Relaxed surfaces of MgZr6O12 (R-3)

Miller indices refer to the conventional cell with roughly a = 9.6 Å, c = 8.7 Å. A slab's termination, or an adsorbate's site, needn't be the most stable one. Unless it was free, the lattice is the bulk crystal's, which may come from another functional.

A (21-31) slab (3 Mg, 36 O and 18 Zr atoms, net moment 2.1 μB), relaxed in RPBE with the first 19 atoms held:
57
Lattice="6.2533 0 0 3.0378 12.5845 0 0 0 22.8314" pbc="T T F"
O 6.992 8.897 10.451
O 4.166 10.478 10.541
O 4.314 7.397 10.561
O 0.934 2.07 10.807
O 7.048 5.138 10.805
O 4.348 3.65 10.917
Zr 1.982 7.126 11.151
Zr 2.296 3.615 11.341
Mg 5.181 1.768 11.416
Zr 5.056 5.608 11.361
Zr 8.345 10.513 11.47
Zr 4.851 12.506 11.49
Zr 5.165 8.995 11.68
O 9.052 12.471 11.914
O 3.176 1.467 12.025
O 6.353 10.983 12.026
O 2.981 5.643 12.291
O 2.833 8.724 12.27
O 6.408 7.224 12.381
O 3.249 1.749 7.507
O 0.169 0.086 7.597
O 6.061 10.597 7.754
O 6.213 3.423 7.894
O 6.087 7.502 7.889
O 3.141 9.2 7.897
Zr 7.133 12.568 8.219
Zr 7.375 9.056 8.428
Mg 4.098 7.339 8.514
Zr 4.04 11.045 8.503
Zr 6.772 5.584 8.636
Zr 1.011 1.836 8.704
Zr 4.248 3.251 8.658
O 4.693 5.347 8.814
O 2.097 6.942 9.05
O 2.268 3.632 9.147
O 2.399 0.09 9.444
O 5.052 1.476 9.406
O 8.137 11.072 9.395
O 5.311 2.061 13.425
O 1.711 3.446 13.388
O 5.264 5.049 13.436
O 4.88 12.488 13.684
O 5.05 9.179 13.782
O 8.708 10.774 14.017
Zr 3.099 1.7 14.127
Zr 6.115 0.286 14.173
Zr 6.629 10.537 14.196
Zr 3.108 5.076 14.328
Mg 3.05 8.782 14.317
Zr 6.026 7.064 14.403
Zr 6.268 3.553 14.612
O 4.15 0.113 14.937
O 4.006 6.921 14.935
O 7.313 8.619 14.942
O 7.34 5.523 15.078
O 3.941 3.451 15.235
O 0.861 1.787 15.324

A (21-31) slab with C added as an adsorbate (1 C, 3 Mg, 36 O and 18 Zr atoms, net moment 0.2 μB), relaxed in RPBE with the first 33 atoms held:
58
Lattice="6.2533 0 0 3.0378 12.5845 0 0 0 22.8314" pbc="T T F"
O 0.169 0.086 6.347
O 3.249 1.749 6.257
O 6.061 10.597 6.504
O 6.213 3.423 6.644
O 6.087 7.502 6.639
O 3.141 9.2 6.647
Zr 7.133 12.568 6.969
Zr 7.375 9.056 7.178
Mg 4.098 7.339 7.264
Zr 4.04 11.045 7.253
Zr 4.248 3.251 7.408
Zr 6.772 5.584 7.386
Zr 1.011 1.836 7.454
O 4.693 5.347 7.564
O 2.097 6.942 7.8
O 2.268 3.632 7.897
O 8.137 11.072 8.145
O 2.399 0.09 8.194
O 5.052 1.476 8.156
O 6.992 8.897 9.201
O 4.314 7.397 9.311
O 4.166 10.478 9.291
O 0.934 2.07 9.557
O 7.048 5.138 9.555
O 4.348 3.65 9.667
Zr 1.982 7.126 9.901
Zr 2.296 3.615 10.091
Zr 5.056 5.608 10.111
Mg 5.181 1.768 10.166
Zr 8.345 10.513 10.22
Zr 4.851 12.506 10.24
Zr 5.165 8.995 10.43
O 9.052 12.471 10.664
O 6.362 11.064 10.755
O 3.117 1.514 10.858
O 2.989 5.611 10.955
O 2.858 8.689 10.964
O 6.377 7.222 11.126
O 1.905 3.512 12.146
O 5.27 5.019 12.091
O 5.347 2.029 12.192
O 4.86 12.371 12.449
O 4.963 9.314 12.485
O 8.589 10.79 12.558
Zr 6.082 0.325 12.913
Zr 6.544 10.621 12.927
Zr 2.967 1.682 12.988
Mg 2.951 8.831 13.018
Zr 3.267 5.118 13.1
Zr 5.965 7.098 13.342
Zr 6.278 3.71 13.438
O 3.867 7.032 13.546
O 4.14 0.093 13.744
O 7.519 5.529 13.749
O 7.23 8.771 13.727
O 3.934 3.413 13.939
O 1.053 1.771 13.974
C 6.272 5.456 14.735

A (21-31) slab (3 Mg, 36 O and 18 Zr atoms, net moment 0.6 μB), relaxed in RPBE with the first 33 atoms held:
57
Lattice="6.2533 0 0 3.0378 12.5845 0 0 0 22.8314" pbc="T T F"
O 0.169 0.086 6.347
O 3.249 1.749 6.257
O 6.061 10.597 6.504
O 6.213 3.423 6.644
O 6.087 7.502 6.639
O 3.141 9.2 6.647
Zr 7.133 12.568 6.969
Zr 7.375 9.056 7.178
Mg 4.098 7.339 7.264
Zr 4.04 11.045 7.253
Zr 4.248 3.251 7.408
Zr 6.772 5.584 7.386
Zr 1.011 1.836 7.454
O 4.693 5.347 7.564
O 2.097 6.942 7.8
O 2.268 3.632 7.897
O 8.137 11.072 8.145
O 2.399 0.09 8.194
O 5.052 1.476 8.156
O 6.992 8.897 9.201
O 4.314 7.397 9.311
O 4.166 10.478 9.291
O 0.934 2.07 9.557
O 7.048 5.138 9.555
O 4.348 3.65 9.667
Zr 1.982 7.126 9.901
Zr 2.296 3.615 10.091
Zr 5.056 5.608 10.111
Mg 5.181 1.768 10.166
Zr 8.345 10.513 10.22
Zr 4.851 12.506 10.24
Zr 5.165 8.995 10.43
O 9.052 12.471 10.664
O 6.352 11.125 10.731
O 3.125 1.538 10.907
O 2.895 8.68 10.991
O 2.973 5.649 11.066
O 6.418 7.192 11.148
O 5.441 2.09 12.138
O 1.77 3.523 12.16
O 5.261 5.049 12.196
O 4.873 12.384 12.506
O 5.025 9.189 12.551
O 8.653 10.785 12.688
Zr 6.103 0.277 12.883
Zr 6.578 10.548 12.867
Zr 2.949 1.668 12.998
Mg 3.02 8.797 13.035
Zr 3.101 5.136 13.116
Zr 6.033 7.107 13.158
Zr 6.251 3.58 13.314
O 4.171 0.188 13.716
O 3.992 6.939 13.706
O 7.306 8.636 13.694
O 7.361 5.558 13.83
O 3.935 3.458 13.949
O 0.994 1.795 14.023

A (21-31) slab with H added as an adsorbate (1 H, 3 Mg, 36 O and 18 Zr atoms, net moment 0.8 μB), relaxed in RPBE with the first 33 atoms held:
58
Lattice="6.2533 0 0 3.0378 12.5845 0 0 0 22.8314" pbc="T T F"
O 0.169 0.086 6.347
O 3.249 1.749 6.257
O 6.061 10.597 6.504
O 6.213 3.423 6.644
O 6.087 7.502 6.639
O 3.141 9.2 6.647
Zr 7.133 12.568 6.969
Zr 7.375 9.056 7.178
Mg 4.098 7.339 7.264
Zr 4.04 11.045 7.253
Zr 4.248 3.251 7.408
Zr 6.772 5.584 7.386
Zr 1.011 1.836 7.454
O 4.693 5.347 7.564
O 2.097 6.942 7.8
O 2.268 3.632 7.897
O 8.137 11.072 8.145
O 2.399 0.09 8.194
O 5.052 1.476 8.156
O 6.992 8.897 9.201
O 4.314 7.397 9.311
O 4.166 10.478 9.291
O 0.934 2.07 9.557
O 7.048 5.138 9.555
O 4.348 3.65 9.667
Zr 1.982 7.126 9.901
Zr 2.296 3.615 10.091
Zr 5.056 5.608 10.111
Mg 5.181 1.768 10.166
Zr 8.345 10.513 10.22
Zr 4.851 12.506 10.24
Zr 5.165 8.995 10.43
O 9.052 12.471 10.664
O 6.37 11.128 10.709
O 3.105 1.548 10.881
O 2.994 5.627 11.006
O 2.877 8.668 10.995
O 6.385 7.205 11.139
O 1.8 3.557 12.147
O 5.358 2.044 12.192
O 5.247 5.064 12.222
O 4.871 12.32 12.447
O 5.01 9.242 12.521
O 8.632 10.777 12.617
Zr 6.104 0.272 12.883
Zr 6.556 10.614 12.853
Zr 2.972 1.679 12.994
Mg 3.013 8.821 13.042
Zr 3.14 5.175 13.11
Zr 6.071 7.162 13.175
Zr 6.256 3.588 13.363
O 4.148 0.115 13.704
O 7.456 5.705 13.678
O 4.033 6.99 13.69
O 7.286 8.71 13.717
O 1.052 1.721 13.924
O 3.818 3.44 13.883
H 6.117 3.933 15.198

A (21-31) slab with O added as an adsorbate (3 Mg, 37 O and 18 Zr atoms, net moment 0.1 μB), relaxed in RPBE with the first 33 atoms held:
58
Lattice="6.2533 0 0 3.0378 12.5845 0 0 0 22.8314" pbc="T T F"
O 0.169 0.086 6.347
O 3.249 1.749 6.257
O 6.061 10.597 6.504
O 6.213 3.423 6.644
O 6.087 7.502 6.639
O 3.141 9.2 6.647
Zr 7.133 12.568 6.969
Zr 7.375 9.056 7.178
Mg 4.098 7.339 7.264
Zr 4.04 11.045 7.253
Zr 4.248 3.251 7.408
Zr 6.772 5.584 7.386
Zr 1.011 1.836 7.454
O 4.693 5.347 7.564
O 2.097 6.942 7.8
O 2.268 3.632 7.897
O 8.137 11.072 8.145
O 2.399 0.09 8.194
O 5.052 1.476 8.156
O 6.992 8.897 9.201
O 4.314 7.397 9.311
O 4.166 10.478 9.291
O 0.934 2.07 9.557
O 7.048 5.138 9.555
O 4.348 3.65 9.667
Zr 1.982 7.126 9.901
Zr 2.296 3.615 10.091
Zr 5.056 5.608 10.111
Mg 5.181 1.768 10.166
Zr 8.345 10.513 10.22
Zr 4.851 12.506 10.24
Zr 5.165 8.995 10.43
O 9.052 12.471 10.664
O 6.379 10.962 10.748
O 3.124 1.54 10.904
O 2.824 8.745 11.018
O 2.971 5.655 11.101
O 6.383 7.235 11.128
O 5.517 2.092 12.099
O 1.837 3.515 12.191
O 5.306 5.061 12.168
O 5.043 9.142 12.48
O 4.865 12.43 12.458
O 8.609 10.818 12.831
Zr 6.067 0.217 12.923
Zr 2.863 1.676 13.016
Mg 3.058 8.881 13.126
Zr 3.11 5.181 13.161
Zr 6.075 7.118 13.178
Zr 6.192 3.543 13.302
Zr 6.387 10.634 13.419
O 4.025 6.93 13.724
O 7.361 8.523 13.674
O 4.161 0.319 13.751
O 7.373 5.503 13.833
O 4.026 3.512 13.938
O 0.984 1.811 14.04
O 5.568 10.641 14.998

A (21-31) slab with CO added as an adsorbate (1 C, 3 Mg, 37 O and 18 Zr atoms, net moment 0.2 μB), relaxed in RPBE with the first 33 atoms held:
59
Lattice="6.2533 0 0 3.0378 12.5845 0 0 0 22.8314" pbc="T T F"
O 0.169 0.086 6.347
O 3.249 1.749 6.257
O 6.061 10.597 6.504
O 6.213 3.423 6.644
O 6.087 7.502 6.639
O 3.141 9.2 6.647
Zr 7.133 12.568 6.969
Zr 7.375 9.056 7.178
Mg 4.098 7.339 7.264
Zr 4.04 11.045 7.253
Zr 4.248 3.251 7.408
Zr 6.772 5.584 7.386
Zr 1.011 1.836 7.454
O 4.693 5.347 7.564
O 2.097 6.942 7.8
O 2.268 3.632 7.897
O 8.137 11.072 8.145
O 2.399 0.09 8.194
O 5.052 1.476 8.156
O 6.992 8.897 9.201
O 4.314 7.397 9.311
O 4.166 10.478 9.291
O 0.934 2.07 9.557
O 7.048 5.138 9.555
O 4.348 3.65 9.667
Zr 1.982 7.126 9.901
Zr 2.296 3.615 10.091
Zr 5.056 5.608 10.111
Mg 5.181 1.768 10.166
Zr 8.345 10.513 10.22
Zr 4.851 12.506 10.24
Zr 5.165 8.995 10.43
O 9.052 12.471 10.664
O 6.369 11.071 10.747
O 3.121 1.516 10.874
O 2.987 5.611 10.965
O 2.86 8.685 10.967
O 6.375 7.232 11.148
O 5.285 5.053 12.091
O 5.485 2.073 12.152
O 1.882 3.518 12.168
O 4.849 12.328 12.439
O 4.971 9.325 12.457
O 8.586 10.773 12.568
Zr 6.086 0.325 12.908
Zr 6.542 10.63 12.903
Zr 2.901 1.691 13.01
Mg 2.979 8.817 13.016
Zr 3.281 5.147 13.137
Zr 6.061 7.021 13.23
Zr 6.224 3.706 13.438
O 3.974 7.057 13.58
O 4.141 0.101 13.705
O 7.553 5.638 13.653
O 7.23 8.701 13.688
O 3.929 3.331 13.891
O 1.06 1.709 14
C 5.758 4.653 15.416
O 5.524 5.162 16.45

A (21-31) slab (4 Mg, 48 O and 24 Zr atoms, net moment 5.9 μB), relaxed in r2SCAN with the first 36 atoms held:
76
Lattice="6.1705 0 0 2.9999 12.4192 0 0 0 25.6161" pbc="T T F"
O 4.241 7.311 10.495
O 4.108 10.354 10.493
O 6.966 5.08 10.743
O 0.915 2.034 10.773
O 4.311 3.592 10.849
Zr 1.966 7.032 11.086
Zr 2.273 3.562 11.281
Zr 4.99 5.537 11.289
Mg 5.114 1.746 11.352
Zr 8.237 10.374 11.416
Zr 4.784 12.349 11.423
Zr 5.091 8.878 11.618
O 3.142 1.458 11.932
O 8.917 12.319 11.856
O 6.262 10.831 11.962
O 2.949 5.557 12.211
O 2.815 8.599 12.209
O 6.317 7.129 12.293
O 1.797 3.445 13.323
O 5.298 1.975 13.407
O 5.164 5.017 13.405
O 4.972 9.116 13.685
O 4.852 12.162 13.654
O 8.367 10.675 13.76
Zr 3.023 1.696 13.998
Zr 6.047 0.2 14.2
Zr 6.33 10.644 14.193
Zr 3.123 5.037 14.327
Zr 5.84 7.012 14.335
Mg 3 8.828 14.264
Zr 6.147 3.542 14.53
O 3.803 6.982 14.768
O 7.198 8.54 14.843
O 7.318 5.495 14.873
O 4.006 0.22 15.123
O 3.872 3.263 15.121
O 0.207 0.114 7.622
O 3.05 1.748 7.608
O 6.115 3.395 7.838
O 5.879 10.374 7.827
O 5.998 7.363 7.859
O 3.111 9.014 7.878
Zr 7.046 12.375 8.203
Zr 7.255 8.897 8.372
Zr 3.942 10.837 8.436
Mg 4.047 7.212 8.486
Zr 1.047 1.834 8.632
Zr 4.188 3.223 8.643
Zr 6.731 5.463 8.579
O 4.658 5.276 8.872
O 2.077 6.847 9.008
O 2.212 3.674 9.121
O 5.01 1.487 9.343
O 8.031 10.911 9.325
O 2.187 0.047 9.397
O 6.947 8.796 10.392
O 1.166 1.778 15.224
O 5.926 10.527 16.219
O 3.103 9.087 16.273
O 3.082 12.083 16.291
O 5.902 6.9 16.495
O 6.036 3.727 16.609
O 3.456 5.298 16.744
Zr 1.383 5.111 17.037
Zr 3.926 7.351 16.973
Zr 7.066 8.74 16.984
Mg 4.066 3.362 17.13
Zr 0.859 1.677 17.244
Zr 7.172 12.157 17.18
Zr 4.067 10.619 17.413
O 5.002 1.56 17.738
O 2.235 0.2 17.789
O 2.115 3.211 17.757
O 1.999 7.18 17.778
O 5.063 8.826 18.008
O 7.906 10.46 17.994

A (11-20) slab (3 Mg, 36 O and 18 Zr atoms, net moment 3 μB), relaxed in r2SCAN with the first 19 atoms held:
57
Lattice="6.1705 0 0 -2.1137 7.6576 0 0 0 28.521" pbc="T T F"
Mg -1.057 3.829 12.222
O 3.142 3.783 12.867
O -1.006 7.635 12.877
Zr 1.784 2.176 12.978
O -0.254 2.313 13.39
O 1.797 6.15 13.399
Zr 5.237 0.347 13.722
O -0.872 4.822 14.035
O 3.262 0.977 14.053
Zr -0.023 6.698 14.478
Zr 3.023 4.788 14.688
O 1.852 2.852 15.113
O 3.872 6.665 15.131
Zr -0.123 3.482 15.444
O 5.367 1.516 15.776
O 1.203 5.337 15.767
Zr 3.33 1.653 16.188
O 1.972 0.046 16.299
O 4.006 3.852 16.29
Mg 3.925 7.425 7.576
O 2.027 7.533 8.173
O 0.001 3.941 8.315
Zr 0.823 5.906 8.365
O 3.004 2.499 8.768
O -1.193 6.222 8.759
Zr 4.233 4.198 9.114
O 0.183 0.993 9.248
O 2.241 4.82 9.458
Zr 1.103 2.834 9.689
Zr 4.038 1.012 9.884
O 0.808 6.674 10.394
O 4.963 2.808 10.453
Zr -1.176 7.348 10.733
O 2.27 1.464 11.026
O 4.319 5.324 11.046
O 0.947 3.834 11.527
Zr 2.286 5.482 11.521
O 2.961 7.654 11.498
Mg 6.13 0.019 16.903
Zr 0.689 6.036 17.607
O 4.141 0.028 17.68
O 0.051 3.86 17.678
O -1.355 6.159 18.07
O 2.848 2.378 18.169
Zr 4.212 4.132 18.448
O 0.207 0.989 18.65
O 2.215 4.846 18.695
Zr 1.024 2.819 19.34
Zr 3.957 1.023 19.52
O 0.706 6.618 19.75
O 4.996 2.775 19.766
Zr -1.285 7.259 19.945
O 2.069 1.272 20.423
O 4.198 5.271 20.377
Zr 2.229 5.523 20.626
O 2.992 7.554 20.849
O 1.257 3.896 21.033

A (0001) slab (4 Mg, 48 O and 24 Zr atoms, net moment 2.9 μB), relaxed in r2SCAN with the first 32 atoms held:
76
Lattice="9.4441 0 0 4.7221 8.1789 0 0 0 25.5935" pbc="T T F"
O 3.545 1.291 10.854
O 6.553 2.425 10.854
O 4.068 4.463 10.854
Zr 5.478 0.557 11.222
Zr 2.466 3.156 11.222
Zr 6.222 4.465 11.222
Mg 9.444 5.453 11.352
Zr 8.688 2.169 11.483
Zr 12.666 6.44 11.483
Zr 6.978 7.749 11.483
O 7.613 0.302 11.851
O 1.177 1.435 11.851
O 5.377 6.442 11.851
O 8.276 4.033 12.316
O 11.257 5.151 12.316
O 8.799 7.174 12.316
O 5.367 1.005 13.277
O 2.909 3.028 13.277
O 5.89 4.146 13.277
O 8.79 1.737 13.743
O 12.989 6.744 13.743
O 6.553 7.877 13.743
Zr 7.188 0.43 14.11
Zr 1.5 1.739 14.11
Zr 5.478 6.01 14.11
Mg 4.722 2.726 14.241
Zr 7.944 3.714 14.372
Zr 11.7 5.023 14.372
Zr 8.688 7.621 14.372
O 10.099 3.716 14.739
O 7.613 5.754 14.739
O 10.621 6.888 14.739
O 7.405 0.423 7.581
O 1.386 1.555 7.581
O 5.375 6.201 7.581
O 8.323 3.981 7.899
O 11.279 5.218 7.899
O 8.73 7.159 7.899
Mg 0 0 8.336
Zr 10.25 3.351 8.359
Zr 7.221 5.805 8.359
Zr 10.861 7.201 8.359
Zr 3.12 1.027 8.667
Zr 6.995 2.189 8.667
Zr 4.051 4.963 8.667
O 5.297 1.032 8.941
O 2.968 3.076 8.941
O 5.902 4.071 8.941
O 8.847 1.725 9.421
O 12.971 6.799 9.421
O 6.514 7.834 9.421
O 10.089 3.753 10.37
O 7.649 5.744 10.37
O 10.594 6.861 10.37
O 3.572 1.318 15.224
O 6.517 2.435 15.224
O 4.077 4.426 15.224
O 7.652 0.345 16.172
O 1.195 1.38 16.172
O 5.32 6.454 16.172
O 8.264 4.108 16.652
O 11.199 5.103 16.652
O 8.869 7.147 16.652
Zr 10.115 3.216 16.926
Zr 7.171 5.99 16.926
Zr 11.046 7.152 16.926
Zr 3.305 0.978 17.234
Zr 6.945 2.374 17.234
Zr 3.916 4.828 17.234
Mg 0 0 17.258
O 5.436 1.02 17.694
O 2.887 2.961 17.694
O 5.843 4.198 17.694
O 8.791 1.978 18.013
O 12.78 6.624 18.013
O 6.761 7.756 18.013

A (10-11) slab (2 Mg, 24 O and 12 Zr atoms, net moment 2 μB), relaxed in r2SCAN with the first 14 atoms held:
38
Lattice="6.1705 0 0 -1.0568 6.0793 0 0 0 26.5254" pbc="T T F"
Zr 1.034 0.055 11.15
O 3.872 5.606 11.535
Zr 4.18 1.464 11.688
O 2.205 1.604 12.386
Zr 0.727 3.195 12.64
O 4.86 2.961 13.006
O -0.142 5.353 13.077
Mg 4.057 4.823 13.448
O 2.085 4.293 13.819
O 4.311 0.606 13.89
Zr 2.273 0.372 14.256
O 0.795 1.962 14.51
Zr 4.99 2.102 15.208
O 4.241 4.04 15.361
Mg -0.004 0.508 7.777
O 5.023 2.468 7.783
O 3.194 6.048 8.053
Zr 3.213 1.719 8.46
O 1.93 3.504 8.515
Zr 0.028 3.265 9.196
O -0.86 5.152 9.34
Zr 3.069 4.837 9.687
O 2.89 0.552 10.118
O 3.917 2.944 10.136
O 0.025 1.889 10.767
O 1.172 4.303 10.934
Zr 2.01 3.597 15.813
O 2.926 1.711 15.927
O 0.754 5.381 15.924
O 5.165 0.613 16.701
O 0.206 3.029 16.713
Zr 5.111 4.853 17.214
O 2.773 4.541 17.471
Zr 3.053 0.343 17.636
O 1.119 0.457 18.251
Zr 5.707 1.95 18.431
O 5.329 3.856 18.883
O 4.074 1.075 19.122

A (12-32) slab (5 Mg, 60 O and 30 Zr atoms, net moment 4.2 μB), relaxed in r2SCAN with the first 38 atoms held:
95
Lattice="7.944 0 0 -1.6418 11.1611 0 0 0 28.004" pbc="T T F"
O 5.985 0.294 11.6
O 5.141 5.866 11.604
O -0.22 8.566 11.642
O 0.614 2.976 11.662
Zr 7.009 4.475 12.025
Zr 1.271 7.179 12.084
Zr 4.078 9.496 12.533
Zr -0.019 1.039 12.592
O 6.376 2.538 12.954
O 1.005 5.22 13.017
O 5.568 8.11 12.974
O 0.208 10.809 13.013
O 3.808 1.965 13.273
Zr 2.17 3.493 13.28
O 2.985 7.525 13.258
Mg 4.66 6.34 13.567
O 6.336 5.154 13.875
Zr -0.793 9.187 13.853
O 5.513 10.714 13.86
O 1.169 1.87 14.12
O 0.372 7.459 14.116
O 3.752 4.57 14.159
O 2.944 10.142 14.179
Zr 3.037 0.48 14.541
Zr 5.243 3.183 14.6
Zr 0.106 5.501 15.05
Zr 2.311 8.204 15.108
O 4.977 1.225 15.534
O 1.596 4.114 15.491
O 4.18 6.813 15.529
O 0.763 9.703 15.471
O 6.957 3.53 15.774
O 6.138 9.131 15.79
Zr 4.5 10.658 15.796
Mg 0.688 2.344 16.083
O 2.364 1.158 16.392
Zr 3.179 5.191 16.37
O 1.541 6.719 16.377
Zr 5.807 6.157 7.764
O -0.578 4.885 7.896
O 2.413 1.624 8.025
O 2.022 7.307 8.052
O 4.72 4.511 8.259
O 3.828 10.209 8.413
Zr 3.73 0.349 8.612
Mg 6.306 3.257 8.644
O -0.864 7.374 8.807
O -0.208 1.897 8.869
Zr 0.834 6.022 8.916
O 1.288 9.802 9.138
O 1.951 4.29 9.198
O 4.572 6.976 9.2
O 5.282 1.539 9.272
Zr 2.975 8.521 9.359
Zr 6.822 0.155 9.642
Zr 1.558 2.334 9.711
Zr 3.86 5.037 10.041
O 3.13 0.993 10.525
O 5.827 3.687 10.536
O 2.392 6.554 10.496
O 4.959 9.19 10.532
O 0.62 0.286 10.728
Zr 6.117 7.503 10.717
O -0.17 6.02 10.857
Mg 0.667 10.291 11.051
O 2.387 9.105 11.342
Zr 4.801 2.086 11.393
O 3.251 3.577 11.367
O 4.365 3.459 16.62
O 3.488 9.048 16.61
O 7.726 0.564 16.664
O 6.926 6.085 16.672
Zr 5.326 7.621 17.127
Zr -0.364 10.282 17.225
Zr 4.042 1.547 17.658
Zr 6.315 4.161 17.686
O 0.192 2.915 17.92
O 5.5 0.065 17.954
O -0.641 8.341 17.961
O 4.885 5.602 18.081
Zr 0.499 6.729 18.191
O 2.221 5.037 18.301
Mg 2.985 9.425 18.524
O 1.369 10.72 18.498
Zr 7.225 1.129 18.671
O 5.634 2.526 18.71
O 4.562 8.169 18.958
O 2.809 2.25 19.195
O -0.337 5.095 19.152
O 1.909 7.779 19.156
Zr 3.497 6.485 19.292
O -1.391 10.579 19.318
Zr 1.251 3.653 19.513
Zr 1.839 0.482 19.916
O 0.41 1.943 20.352

A (10-10) slab (4 Mg, 48 O and 24 Zr atoms, net moment 7.3 μB), relaxed in r2SCAN with the first 28 atoms held:
76
Lattice="8.6658 0 0 0 9.4441 0 0 0 25.7927" pbc="T T F"
Zr 0.131 3.966 10.976
Zr 5.908 2.256 11.104
O 3.852 1.813 11.231
O 8.168 1.831 11.232
Mg 2.889 0 11.533
O 1.925 7.631 11.835
O 6.275 7.613 11.835
Zr 8.535 7.188 11.963
Zr 5.646 5.478 12.091
Zr 3.019 3.222 12.52
O 3.387 5.377 12.523
O 7.702 5.367 12.538
O 5.279 3.545 12.824
O 0.964 3.554 12.84
O 1.925 1.168 12.953
O 6.275 1.177 12.968
Zr 8.535 1.5 13.272
O 3.852 8.799 13.254
O 8.168 8.79 13.27
Zr 5.908 8.688 13.702
Zr 3.019 6.978 13.83
O 0.964 6.535 13.958
O 5.279 6.553 13.958
Mg 0 4.722 14.26
O 3.387 2.891 14.561
O 7.702 2.909 14.561
Zr 5.646 2.466 14.689
Zr 2.758 0.756 14.817
O 3.247 1.337 7.555
O 7.335 1.471 7.622
Zr 5.376 1.225 7.948
O 4.943 8.663 7.912
O 0.771 8.886 7.863
Zr 2.873 8.866 8.422
O 2.331 6.746 8.486
O 6.848 6.458 8.556
Zr 0.258 7.069 8.554
O 4.879 3.03 8.908
Mg 5.864 4.779 8.948
Zr 8.458 0.918 9.182
O 0.705 2.826 9.171
Zr 2.793 2.416 9.33
Zr 5.886 7.876 9.713
O 6.217 0.628 9.797
O 1.88 0.615 9.867
O 8.052 8.304 10.068
O 4.824 5.9 10.183
O 3.827 8.232 10.215
O 0.556 5.905 10.316
O 6.782 4.069 10.511
Zr 2.778 6.28 10.494
O 2.435 4.104 10.567
O 0.453 0.618 15.226
O 4.772 0.653 15.282
Zr 0.111 7.886 15.299
O 2.333 8.261 15.476
O 7.727 5.934 15.578
O 6.73 8.266 15.61
O 3.502 5.862 15.724
O 1.009 4.107 15.925
O 5.338 4.094 15.996
Zr 5.669 6.29 16.08
Zr 0.095 2.307 16.463
O 2.184 1.896 16.622
Zr 3.096 3.804 16.611
Mg 5.691 9.387 16.845
O 6.676 1.692 16.884
Zr 2.63 7.097 17.239
O 4.707 7.708 17.237
O 0.558 7.42 17.307
Zr 0.016 5.3 17.371
Zr 6.178 3.497 17.845
O 2.117 5.28 17.93
O 6.612 5.503 17.881
O 4.22 3.251 18.171
O 8.308 3.385 18.238

A (12-32) slab (5 Mg, 60 O and 30 Zr atoms, net moment 5 μB), relaxed in r2SCAN with the first 31 atoms held:
95
Lattice="7.944 0 0 -1.6418 11.1611 0 0 0 27.1331" pbc="T T F"
O 5.985 0.294 11.6
O 5.141 5.866 11.604
O -0.22 8.566 11.642
O 0.614 2.976 11.662
Zr 7.009 4.475 12.025
Zr 1.271 7.179 12.084
Zr 4.078 9.496 12.533
Zr -0.019 1.039 12.592
O 6.376 2.538 12.954
O 1.005 5.22 13.017
O 5.568 8.11 12.974
O 0.208 10.809 13.013
O 3.808 1.965 13.273
Zr 2.17 3.493 13.28
O 2.985 7.525 13.258
Mg 4.66 6.34 13.567
O 6.336 5.154 13.875
Zr -0.793 9.187 13.853
O 5.513 10.714 13.86
O 1.169 1.87 14.12
O 0.372 7.459 14.116
O 3.752 4.57 14.159
O 2.944 10.142 14.179
Zr 3.037 0.48 14.541
Zr 5.243 3.183 14.6
Zr 0.106 5.501 15.05
Zr 2.311 8.204 15.108
O 4.977 1.225 15.534
O 1.596 4.114 15.491
O 4.18 6.813 15.529
O 0.763 9.703 15.471
Zr 5.749 6.026 7.822
Zr 0.008 9.056 7.76
O 2.493 1.79 8.043
O -0.559 4.821 7.992
O 1.689 7.546 8.104
O -1.437 10.29 8.108
O 4.675 4.388 8.206
Zr 3.764 0.416 8.484
O 3.728 10.155 8.456
Mg 6.315 3.203 8.656
O -0.882 7.445 8.659
O -0.145 1.949 8.936
Zr 0.844 5.921 8.957
O 4.419 7.059 9.021
O 5.358 1.492 9.184
O 2.014 4.326 9.175
O 1.195 9.877 9.191
Zr 6.983 0.052 9.412
Zr 3.016 8.539 9.426
Zr 1.619 2.367 9.728
Zr 3.973 5.036 10.039
O 3.167 0.974 10.498
O 2.395 6.558 10.496
O 5.827 3.627 10.563
Zr 6.078 7.437 10.636
O 4.919 9.144 10.555
O 0.615 0.319 10.796
O -0.149 6.014 10.825
Mg 0.657 10.336 11.09
Zr 4.794 2.009 11.34
O 3.253 3.545 11.351
O 2.371 9.126 11.355
O 6.949 3.554 15.778
O 6.068 9.135 15.783
Zr 4.526 10.67 15.793
Mg 0.72 2.343 16.043
O 2.404 1.199 16.337
O 1.526 6.666 16.308
Zr 3.243 5.243 16.497
O 7.796 0.544 16.635
O 4.402 3.536 16.578
O 6.926 6.122 16.637
O 3.493 9.053 16.57
Zr 5.348 7.644 17.094
Zr -0.242 10.312 17.405
Zr 3.98 1.466 17.722
Zr 6.304 4.14 17.707
O 5.605 0.027 17.949
O 0.181 2.802 17.942
O -0.637 8.353 17.958
O 4.902 5.62 18.112
Zr 0.533 6.758 18.176
O 1.522 10.73 18.197
O 2.259 5.234 18.474
Mg 3.006 9.477 18.477
Zr 7.199 1.103 18.649
O 5.593 2.524 18.677
O 4.646 8.292 18.927
O 2.814 2.389 19.026
O -0.312 5.133 19.029
O 1.936 7.858 19.141
O -1.116 10.89 19.09
Zr 3.572 6.654 19.312
Zr 1.369 3.623 19.373
